Relaxed structures: In3Se4

In In3Se4, every In atom was replaced by Al or Ga. Each began in the structure of In3Se4, and the atoms and the lattice relaxed within its symmetry.

In3Se4 (R-3m), relaxed in rev-vdW-DF2 (VASP):
{"group": "R-3m", "cell": {"a": 4.035, "c": 38.074}, "sites": [["In", "3a", 0, 0, 0], ["In", "6c", 0, 0, 0.4274], ["Se", "6c", 0, 0, 0.129], ["Se", "6c", 0, 0, 0.2899]]}

Al3Se4 (R-3m), relaxed in rev-vdW-DF2 (VASP):
{"group": "R-3m", "cell": {"a": 3.735, "c": 37.043}, "sites": [["Al", "3a", 0, 0, 0], ["Al", "6c", 0, 0, 0.4243], ["Se", "6c", 0, 0, 0.1234], ["Se", "6c", 0, 0, 0.2928]]}

Ga3Se4 (R-3m), relaxed in rev-vdW-DF2 (VASP):
{"group": "R-3m", "cell": {"a": 3.775, "c": 36.942}, "sites": [["Ga", "3a", 0, 0, 0], ["Ga", "6c", 0, 0, 0.4256], ["Se", "6c", 0, 0, 0.1255], ["Se", "6c", 0, 0, 0.292]]}

Al3Se4 (R-3m), held on the lattice of In3Se4, relaxed in r2SCAN+D3(BJ) (VASP):
{"group": "R-3m", "cell": {"a": 3.997, "c": 38.273}, "sites": [["Al", "3a", 0, 0, 0], ["Al", "6c", 0, 0, 0.4186], ["Se", "6c", 0, 0, 0.113], ["Se", "6c", 0, 0, 0.2966]]}

Al3Se4 (R-3m), held on the lattice of In3Se4, relaxed in rev-vdW-DF2 (VASP):
{"group": "R-3m", "cell": {"a": 4.035, "c": 38.074}, "sites": [["Al", "3a", 0, 0, 0], ["Al", "6c", 0, 0, 0.4197], ["Se", "6c", 0, 0, 0.1149], ["Se", "6c", 0, 0, 0.2959]]}
